Relaxed structures from a DFT study of one impact of a neutral 50 eV Ar atom on a rearranged form of amorphous SiO2 with F; incident along the normal, aimed at a point 0.1 Å from the middle of the widest gap between the top atoms, on a line that passes 1.84 Å from F 0.5 Å below the top and 1.56 Å from O 1.2 Å below the top

They can include metastable forms, forms that only their symmetry keeps from distorting, and reference structures, such as a clean host or a free molecule. Many lattices were held, and may come from another functional. Learned potentials proposed many of the starting structures, and made any amorphous part.

A slab after an impact (1 Ar, 12 F, 12 H, 108 O and 58 Si atoms), relaxed in r2SCAN with the first 38 atoms held:
191
Lattice="11.8639 12.0409 0 -12.2324 12.0409 0 0 0 24.7" pbc="T T F"
H -5.553 8.504 2
H 6.495 8.504 2
H 1.397 2.37 2.221
H -0.609 11.547 2.235
H 1.212 14.411 2.221
H -6.341 16.294 2.189
H 5.707 16.294 2.189
H -0.793 23.588 2.235
O 0.269 11.59 2.618
O 0.085 23.631 2.618
O 0.771 2.226 2.933
O 0.587 14.267 2.933
O -4.071 15.686 3.092
O 7.977 15.686 3.092
H -1.415 4.226 3.212
H -1.599 16.267 3.212
Si -5.477 8.685 3.449
Si 6.571 8.685 3.449
Si -5.627 15.999 3.436
Si 6.421 15.999 3.436
O -4.856 10.182 3.744
O 7.192 10.182 3.744
Si -11.461 12.805 3.654
Si 0.587 12.805 3.654
H 2.94 4.14 3.884
H 2.756 16.181 3.884
Si -2.604 3.98 4.027
Si -2.789 16.021 4.027
O -4.499 7.546 4.092
O -6.972 8.57 4.086
O 5.076 8.57 4.086
O -6.291 14.709 4.147
O 5.757 14.709 4.147
O -4.683 19.587 4.092
O -9.996 12.446 4.21
O 2.052 12.446 4.21
O -5.744 17.223 4.481
O 6.304 17.223 4.481
O 8.964 12.269 4.32
O -3.192 12.175 4.55
O -3.105 17.459 4.722
O -0.346 0.864 4.818
O -2.953 5.397 4.78
O -0.591 12.855 4.763
Si 8.071 11.023 4.878
O -2.525 14.707 4.926
Si -4.528 18.2 4.948
O -2.309 2.71 4.956
Si -4.366 6.181 4.967
Si -4.131 10.92 5.013
O 3.635 10.569 5.066
O -8.24 10.683 5.17
Si -2.096 13.179 5.231
Si 9.986 13.216 5.192
Si 2.679 4.115 5.294
O 2.751 8.033 5.317
Si 4.029 9.034 5.307
Si 2.574 16.229 5.328
Si -7.745 9.163 5.408
Si 3.031 12.027 5.424
Si -9.008 12.09 5.454
O 2.1 5.581 5.6
O 4.274 13.061 5.588
O -7.87 13.234 5.648
Si 5.028 14.497 5.6
Si -7.057 14.631 5.598
O 9.191 10.141 5.721
O 2.335 17.772 5.72
O -3.148 9.911 5.848
O 2.799 20.331 5.791
O 3.955 15.653 5.93
O -8.079 15.849 5.881
O 1.623 3.119 6.029
O 7.026 11.683 5.966
O 1.371 15.36 6.007
O -5.29 11.437 6.055
Ar 6.838 8.978 6.22
Si 2.616 6.842 6.427
O -4.538 6.449 6.54
O -4.605 18.335 6.542
O -6.703 8.972 6.673
Si 2.648 18.996 6.707
O -9.903 12.006 6.806
O 2.131 11.985 6.768
O 9.881 13.096 6.821
O 6.074 14.656 6.829
O -6.014 14.842 6.812
O 4.481 8.91 6.901
O -2.094 13.102 6.864
O 4.064 6.467 7.143
O -0.686 3.319 7.319
Si 9.329 9.779 7.319
Si -2.883 9.757 7.448
O -0.843 15.388 7.353
Si 0.927 3.262 7.501
O -3.506 15.305 7.474
Si 0.767 15.316 7.519
O 4.087 18.761 7.465
O 1.525 7.157 7.592
Si 7.018 11.602 7.6
O 8.529 15.292 7.635
Si -5.207 11.55 7.682
Si -2.12 14.489 7.742
O -3.224 20.267 7.656
Si -1.94 2.405 7.769
O -2.933 8.184 7.809
O 1.432 19.164 7.781
Si 4.823 7.675 7.94
O -1.467 10.386 7.916
Si -4.899 14.609 7.927
Si -4.318 19.091 7.932
O -1.423 22.169 7.856
Si -4.073 7.038 7.966
Si -6.885 7.99 7.974
Si 7.129 14.572 8.033
O 8.168 10.592 8.116
O -4.648 13.014 8.055
O -4.106 10.493 8.23
O 5.555 11.225 8.197
O 7.467 13.005 8.216
O 1.404 1.974 8.346
O 1.369 4.613 8.291
Si 1.85 12.449 8.29
Si -10.233 12.508 8.31
O 1.295 13.979 8.277
O 6.392 7.474 8.394
O -6.63 11.348 8.425
O 1.189 16.614 8.395
O -0.747 6.184 8.64
O -5.452 7.597 8.608
Si 0.877 6.121 8.672
O -3.384 5.951 8.947
Si 0.783 18.117 8.855
O -0.835 18.317 8.921
O -11.331 11.519 8.959
O 0.71 11.503 8.959
O -3.568 18.185 9.041
O -7.741 8.722 9.124
O 3.257 12.327 9.106
O -8.889 12.495 9.203
O -1.736 2.012 9.318
O 4.038 7.912 9.319
Si -0.716 10.814 9.299
O -2.045 14.19 9.318
Si -0.815 22.743 9.253
O -5.275 15.066 9.44
Si 4.672 11.638 9.517
O 6.648 14.929 9.55
Si -1.962 6.097 9.709
Si -7.476 11.909 9.712
Si -2.167 18.304 9.859
O 10.274 11.558 10.011
O 1.355 6.555 10.152
O -0.451 9.483 10.188
O -1.684 11.764 10.19
O -0.417 21.514 10.228
O 1.437 18.361 10.318
O 4.388 10.315 10.397
O 5.56 12.646 10.41
O -6.619 13.044 10.47
Si 9.758 13.009 10.489
Si -2.352 13.191 10.539
F -1.782 4.811 10.6
O -1.959 7.359 10.714
Si 4.087 8.764 10.683
Si -7.923 9.12 10.672
Si 6.714 13.743 10.695
Si -5.33 13.997 10.676
O -7.781 10.722 10.774
O -3.948 13.148 10.82
F -2.116 17.029 10.788
O -2.175 19.624 10.799
O 8.187 13.069 10.85
O 2.51 20.646 11.192
Si -1.042 8.523 11.351
O 2.659 8.549 11.398
Si -1.064 20.63 11.418
Si 1.616 7.322 11.548
F 5.22 8.179 11.608
F -6.825 8.442 11.575
Si 1.608 19.365 11.575
F -1.288 1.329 11.784
F -1.633 13.761 11.818
F -5.539 14.798 12.01
O 0.226 7.898 12.142
F 6.371 14.374 12.094
O 0.162 19.845 12.116
F -1.967 9.312 12.352
F -1.778 21.507 12.513
F 2.204 6.282 12.57
F 2.311 18.604 12.754
